Relaxed structures from a DFT study of the reaction SiH3CH3(g) → SiH2CH3* + H* (dissociative adsorption) at the two atoms of one dimer (bare Ge and bare Ge) on clean Ge(001)-2×1, strained by −3.0% in its plane

They can include metastable forms and reference structures, such as a clean host or a free molecule. Learned potentials proposed many of the starting structures, and made any amorphous part.

A slab (CGe112H38Si), relaxed in r2SCAN+rVV10 with the first 64 atoms held:
152
Lattice="15.5209 0 0 0 15.5209 0 0 0 27.5" pbc="T T F"
H 1.94 0.792 6
H 5.82 0.792 6
H 9.701 0.792 6
H 13.581 0.792 6
H 1.94 3.088 6
H 5.82 3.088 6
H 9.701 3.088 6
H 13.581 3.088 6
H 1.94 4.672 6
H 5.82 4.672 6
H 9.701 4.672 6
H 13.581 4.672 6
H 1.94 6.968 6
H 5.82 6.968 6
H 9.701 6.968 6
H 13.581 6.968 6
H 1.94 8.552 6
H 5.82 8.552 6
H 9.701 8.552 6
H 13.581 8.552 6
H 1.94 10.849 6
H 5.82 10.849 6
H 9.701 10.849 6
H 13.581 10.849 6
H 1.94 12.433 6
H 5.82 12.433 6
H 9.701 12.433 6
H 13.581 12.433 6
H 1.94 14.729 6
H 5.82 14.729 6
H 9.701 14.729 6
H 13.581 14.729 6
Ge 1.94 1.94 7.026
Ge 5.82 1.94 7.026
Ge 9.701 1.94 7.026
Ge 13.581 1.94 7.026
Ge 1.94 5.82 7.026
Ge 5.82 5.82 7.026
Ge 9.701 5.82 7.026
Ge 13.581 5.82 7.026
Ge 1.94 9.701 7.026
Ge 5.82 9.701 7.026
Ge 9.701 9.701 7.026
Ge 13.581 9.701 7.026
Ge 1.94 13.581 7.026
Ge 5.82 13.581 7.026
Ge 9.701 13.581 7.026
Ge 13.581 13.581 7.026
Ge 0 1.94 8.47
Ge 3.88 1.94 8.47
Ge 7.76 1.94 8.47
Ge 11.641 1.94 8.47
Ge 0 5.82 8.47
Ge 3.88 5.82 8.47
Ge 7.76 5.82 8.47
Ge 11.641 5.82 8.47
Ge 0 9.701 8.47
Ge 3.88 9.701 8.47
Ge 7.76 9.701 8.47
Ge 11.641 9.701 8.47
Ge 0 13.581 8.47
Ge 3.88 13.581 8.47
Ge 7.76 13.581 8.47
Ge 11.641 13.581 8.47
Ge 3.94 0 9.915
Ge 7.749 0 9.907
Ge 11.697 0 9.915
Ge 15.508 0.001 9.906
Ge 3.897 3.88 9.908
Ge 7.705 3.881 9.916
Ge 11.655 3.877 9.902
Ge 15.465 3.88 9.913
Ge 3.939 7.761 9.915
Ge 7.747 7.761 9.906
Ge 11.696 7.761 9.913
Ge 15.509 7.761 9.905
Ge 3.897 11.64 9.908
Ge 7.704 11.64 9.917
Ge 11.653 11.642 9.903
Ge 15.464 11.641 9.913
Ge 1.962 0 11.272
Ge 9.722 -0.001 11.278
Ge 1.92 3.88 11.273
Ge 9.686 3.875 11.271
Ge 1.962 7.762 11.274
Ge 9.721 7.76 11.273
Ge 1.92 11.641 11.273
Ge 9.684 11.635 11.275
Ge 5.855 0.001 11.436
Ge 13.612 0.001 11.433
Ge 5.79 3.884 11.439
Ge 13.547 3.877 11.427
Ge 5.853 7.761 11.437
Ge 13.612 7.761 11.428
Ge 5.79 11.638 11.441
Ge 13.547 11.646 11.427
Ge 1.939 1.94 12.698
Ge 9.699 1.94 12.705
Ge 1.935 5.82 12.697
Ge 9.698 5.813 12.685
Ge 1.933 9.702 12.7
Ge 9.689 9.699 12.699
Ge 1.941 13.581 12.696
Ge 9.702 13.576 12.696
Ge 5.822 1.942 12.921
Ge 13.577 1.941 12.916
Ge 5.822 5.825 12.928
Ge 13.568 5.817 12.905
Ge 5.82 9.697 12.929
Ge 13.565 9.705 12.904
Ge 5.822 13.581 12.922
Ge 13.579 13.583 12.916
Ge 3.813 1.802 14.303
Ge 11.573 1.811 14.309
Ge 0.064 2.074 14.3
Ge 7.824 2.086 14.314
Ge 0.05 5.669 14.29
Ge 7.851 5.689 14.28
Ge 3.807 5.956 14.305
Ge 11.568 5.973 14.29
Ge 3.805 9.561 14.308
Ge 11.567 9.557 14.295
Ge 0.046 9.848 14.291
Ge 7.839 9.838 14.302
Ge 0.066 13.442 14.3
Ge 7.832 13.448 14.303
Ge 3.813 13.718 14.303
Ge 11.574 13.724 14.303
Ge 8.739 0.007 15.123
Ge 2.901 3.878 15.12
Ge 10.666 3.894 15.116
Ge 0.929 7.759 15.093
Ge 2.901 11.641 15.122
Ge 10.673 11.641 15.112
Ge 0.974 15.519 15.12
Ge 8.701 7.759 15.224
Ge 3.343 -0.001 15.973
Ge 11.107 0.004 15.973
Ge 0.53 3.878 15.968
Ge 8.298 3.903 15.966
Ge 3.281 7.754 15.956
Ge 11.136 7.763 15.983
Ge 0.531 11.639 15.968
Ge 8.308 11.644 15.965
H 8.069 7.737 17.03
H 5.694 9.603 17.128
H 5.987 6.537 17.169
Si 6.805 7.54 17.885
C 5.994 9.193 18.094
H 6.671 9.903 18.572
H 5.097 9.091 18.708
H 7.34 6.98 19.149

A slab (CGe112H38Si), relaxed in r2SCAN+rVV10 with the first 64 atoms held:
152
Lattice="15.5209 0 0 0 15.5209 0 0 0 27.5" pbc="T T F"
H 1.94 0.792 6
H 5.82 0.792 6
H 9.701 0.792 6
H 13.581 0.792 6
H 1.94 3.088 6
H 5.82 3.088 6
H 9.701 3.088 6
H 13.581 3.088 6
H 1.94 4.672 6
H 5.82 4.672 6
H 9.701 4.672 6
H 13.581 4.672 6
H 1.94 6.968 6
H 5.82 6.968 6
H 9.701 6.968 6
H 13.581 6.968 6
H 1.94 8.552 6
H 5.82 8.552 6
H 9.701 8.552 6
H 13.581 8.552 6
H 1.94 10.849 6
H 5.82 10.849 6
H 9.701 10.849 6
H 13.581 10.849 6
H 1.94 12.433 6
H 5.82 12.433 6
H 9.701 12.433 6
H 13.581 12.433 6
H 1.94 14.729 6
H 5.82 14.729 6
H 9.701 14.729 6
H 13.581 14.729 6
Ge 1.94 1.94 7.026
Ge 5.82 1.94 7.026
Ge 9.701 1.94 7.026
Ge 13.581 1.94 7.026
Ge 1.94 5.82 7.026
Ge 5.82 5.82 7.026
Ge 9.701 5.82 7.026
Ge 13.581 5.82 7.026
Ge 1.94 9.701 7.026
Ge 5.82 9.701 7.026
Ge 9.701 9.701 7.026
Ge 13.581 9.701 7.026
Ge 1.94 13.581 7.026
Ge 5.82 13.581 7.026
Ge 9.701 13.581 7.026
Ge 13.581 13.581 7.026
Ge 0 1.94 8.47
Ge 3.88 1.94 8.47
Ge 7.76 1.94 8.47
Ge 11.641 1.94 8.47
Ge 0 5.82 8.47
Ge 3.88 5.82 8.47
Ge 7.76 5.82 8.47
Ge 11.641 5.82 8.47
Ge 0 9.701 8.47
Ge 3.88 9.701 8.47
Ge 7.76 9.701 8.47
Ge 11.641 9.701 8.47
Ge 0 13.581 8.47
Ge 3.88 13.581 8.47
Ge 7.76 13.581 8.47
Ge 11.641 13.581 8.47
Ge 3.938 -0.001 9.915
Ge 7.748 0 9.906
Ge 11.698 -0.001 9.914
Ge 15.507 0 9.906
Ge 3.895 3.88 9.907
Ge 7.706 3.881 9.917
Ge 11.657 3.878 9.904
Ge 15.464 3.881 9.916
Ge 3.938 7.76 9.915
Ge 7.747 7.761 9.906
Ge 11.697 7.76 9.913
Ge 15.507 7.761 9.906
Ge 3.894 11.641 9.906
Ge 7.705 11.641 9.916
Ge 11.655 11.642 9.903
Ge 15.461 11.641 9.914
Ge 1.961 0.002 11.273
Ge 1.92 3.881 11.275
Ge 9.687 3.878 11.275
Ge 1.961 7.76 11.274
Ge 9.721 7.757 11.273
Ge 1.918 11.642 11.271
Ge 9.685 11.636 11.274
Ge 9.721 15.517 11.276
Ge 5.853 0 11.434
Ge 13.612 0 11.434
Ge 5.79 3.883 11.435
Ge 13.548 3.882 11.435
Ge 5.852 7.76 11.434
Ge 13.611 7.761 11.432
Ge 5.789 11.641 11.434
Ge 13.545 11.642 11.434
Ge 1.94 1.941 12.698
Ge 9.704 1.936 12.698
Ge 1.939 5.82 12.701
Ge 9.699 5.815 12.693
Ge 1.932 9.702 12.695
Ge 9.695 9.699 12.693
Ge 1.938 13.582 12.697
Ge 9.699 13.576 12.698
Ge 5.82 1.941 12.916
Ge 13.58 1.941 12.917
Ge 5.822 5.822 12.923
Ge 13.571 5.823 12.92
Ge 5.819 9.701 12.917
Ge 13.565 9.701 12.916
Ge 5.821 13.581 12.921
Ge 13.576 13.582 12.92
Ge 3.813 1.81 14.302
Ge 11.574 1.804 14.306
Ge 0.067 2.078 14.302
Ge 7.828 2.07 14.299
Ge 0.061 5.678 14.301
Ge 7.845 5.678 14.282
Ge 3.814 5.966 14.308
Ge 11.563 5.979 14.306
Ge 3.808 9.577 14.294
Ge 11.56 9.554 14.305
Ge 0.055 9.843 14.297
Ge 7.839 9.84 14.28
Ge 0.065 13.443 14.303
Ge 7.829 13.436 14.306
Ge 3.811 13.728 14.303
Ge 11.568 13.719 14.307
Ge 0.976 0 15.119
Ge 2.906 3.888 15.123
Ge 10.669 3.888 15.107
Ge 0.959 7.763 15.109
Ge 10.659 11.637 15.116
Ge 2.899 11.651 15.119
Ge 8.739 15.516 15.121
Ge 8.67 7.761 15.223
Ge 3.345 0.008 15.972
Ge 11.107 0.002 15.975
Ge 0.537 3.88 15.972
Ge 8.307 3.876 15.952
Ge 3.323 7.779 15.956
Ge 11.102 7.767 15.999
Ge 0.529 11.64 15.971
Ge 8.29 11.625 15.966
H 7.665 7.854 16.858
H 6.116 5.374 17.6
H 5.172 6.765 18.166
C 6.07 6.171 18.344
Si 7.594 7.221 18.261
H 8.855 6.468 18.437
H 7.561 8.399 19.159
H 5.993 5.708 19.332

A slab (CGe112H38Si), relaxed in r2SCAN+rVV10 with the first 64 atoms held:
152
Lattice="15.5209 0 0 0 15.5209 0 0 0 27.5" pbc="T T F"
H 1.94 0.792 6
H 5.82 0.792 6
H 9.701 0.792 6
H 13.581 0.792 6
H 1.94 3.088 6
H 5.82 3.088 6
H 9.701 3.088 6
H 13.581 3.088 6
H 1.94 4.672 6
H 5.82 4.672 6
H 9.701 4.672 6
H 13.581 4.672 6
H 1.94 6.968 6
H 5.82 6.968 6
H 9.701 6.968 6
H 13.581 6.968 6
H 1.94 8.552 6
H 5.82 8.552 6
H 9.701 8.552 6
H 13.581 8.552 6
H 1.94 10.849 6
H 5.82 10.849 6
H 9.701 10.849 6
H 13.581 10.849 6
H 1.94 12.433 6
H 5.82 12.433 6
H 9.701 12.433 6
H 13.581 12.433 6
H 1.94 14.729 6
H 5.82 14.729 6
H 9.701 14.729 6
H 13.581 14.729 6
Ge 1.94 1.94 7.026
Ge 5.82 1.94 7.026
Ge 9.701 1.94 7.026
Ge 13.581 1.94 7.026
Ge 1.94 5.82 7.026
Ge 5.82 5.82 7.026
Ge 9.701 5.82 7.026
Ge 13.581 5.82 7.026
Ge 1.94 9.701 7.026
Ge 5.82 9.701 7.026
Ge 9.701 9.701 7.026
Ge 13.581 9.701 7.026
Ge 1.94 13.581 7.026
Ge 5.82 13.581 7.026
Ge 9.701 13.581 7.026
Ge 13.581 13.581 7.026
Ge 0 1.94 8.47
Ge 3.88 1.94 8.47
Ge 7.76 1.94 8.47
Ge 11.641 1.94 8.47
Ge 0 5.82 8.47
Ge 3.88 5.82 8.47
Ge 7.76 5.82 8.47
Ge 11.641 5.82 8.47
Ge 0 9.701 8.47
Ge 3.88 9.701 8.47
Ge 7.76 9.701 8.47
Ge 11.641 9.701 8.47
Ge 0 13.581 8.47
Ge 3.88 13.581 8.47
Ge 7.76 13.581 8.47
Ge 11.641 13.581 8.47
Ge 3.938 0 9.914
Ge 7.748 0 9.907
Ge 11.696 0 9.916
Ge 15.504 0 9.907
Ge 3.894 3.88 9.906
Ge 7.705 3.881 9.915
Ge 11.658 3.877 9.903
Ge 15.462 3.881 9.915
Ge 3.938 7.76 9.914
Ge 7.748 7.761 9.905
Ge 11.698 7.76 9.913
Ge 15.506 7.761 9.907
Ge 3.894 11.64 9.906
Ge 7.705 11.641 9.915
Ge 11.657 11.642 9.903
Ge 15.462 11.641 9.916
Ge 1.96 0.001 11.272
Ge 9.72 0 11.279
Ge 1.919 3.88 11.274
Ge 9.688 3.876 11.269
Ge 1.961 7.762 11.274
Ge 9.722 7.76 11.272
Ge 1.919 11.64 11.274
Ge 9.687 11.639 11.27
Ge 5.853 0 11.433
Ge 13.609 0 11.438
Ge 5.789 3.881 11.433
Ge 13.547 3.883 11.436
Ge 5.852 7.76 11.431
Ge 13.61 7.762 11.436
Ge 5.788 11.641 11.433
Ge 13.547 11.64 11.436
Ge 1.936 1.94 12.698
Ge 9.697 1.941 12.702
Ge 1.937 5.821 12.698
Ge 9.7 5.812 12.683
Ge 1.936 9.701 12.701
Ge 9.696 9.705 12.69
Ge 1.937 13.581 12.696
Ge 9.698 13.577 12.698
Ge 5.819 1.941 12.917
Ge 13.574 1.942 12.921
Ge 5.82 5.821 12.918
Ge 13.569 5.823 12.923
Ge 5.82 9.7 12.916
Ge 13.568 9.701 12.922
Ge 5.82 13.582 12.918
Ge 13.574 13.579 12.924
Ge 3.811 1.804 14.301
Ge 11.567 1.809 14.31
Ge 0.062 2.077 14.303
Ge 7.822 2.079 14.308
Ge 0.062 5.681 14.301
Ge 7.847 5.677 14.268
Ge 3.813 5.959 14.302
Ge 11.557 5.973 14.304
Ge 3.815 9.565 14.302
Ge 11.557 9.557 14.305
Ge 0.06 9.839 14.304
Ge 7.84 9.842 14.275
Ge 0.066 13.441 14.302
Ge 7.825 13.441 14.304
Ge 3.81 13.724 14.299
Ge 11.565 13.716 14.31
Ge 0.973 -0.001 15.119
Ge 8.736 0 15.123
Ge 2.9 3.882 15.118
Ge 10.655 3.89 15.122
Ge 0.968 7.76 15.123
Ge 2.91 11.644 15.12
Ge 10.647 11.637 15.124
Ge 8.671 7.759 15.208
Ge 3.342 0.002 15.97
Ge 11.103 0.002 15.975
Ge 0.533 3.88 15.971
Ge 8.282 3.895 15.962
Ge 3.34 7.762 15.966
Ge 11.099 7.765 15.991
Ge 0.539 11.641 15.972
Ge 8.273 11.628 15.965
H 7.638 7.74 16.803
Si 7.957 7.592 18.303
H 8.881 6.443 18.419
H 8.629 8.855 18.68
H 5.852 6.405 18.776
H 5.638 8.152 18.938
C 6.319 7.323 19.135
H 6.459 7.239 20.215
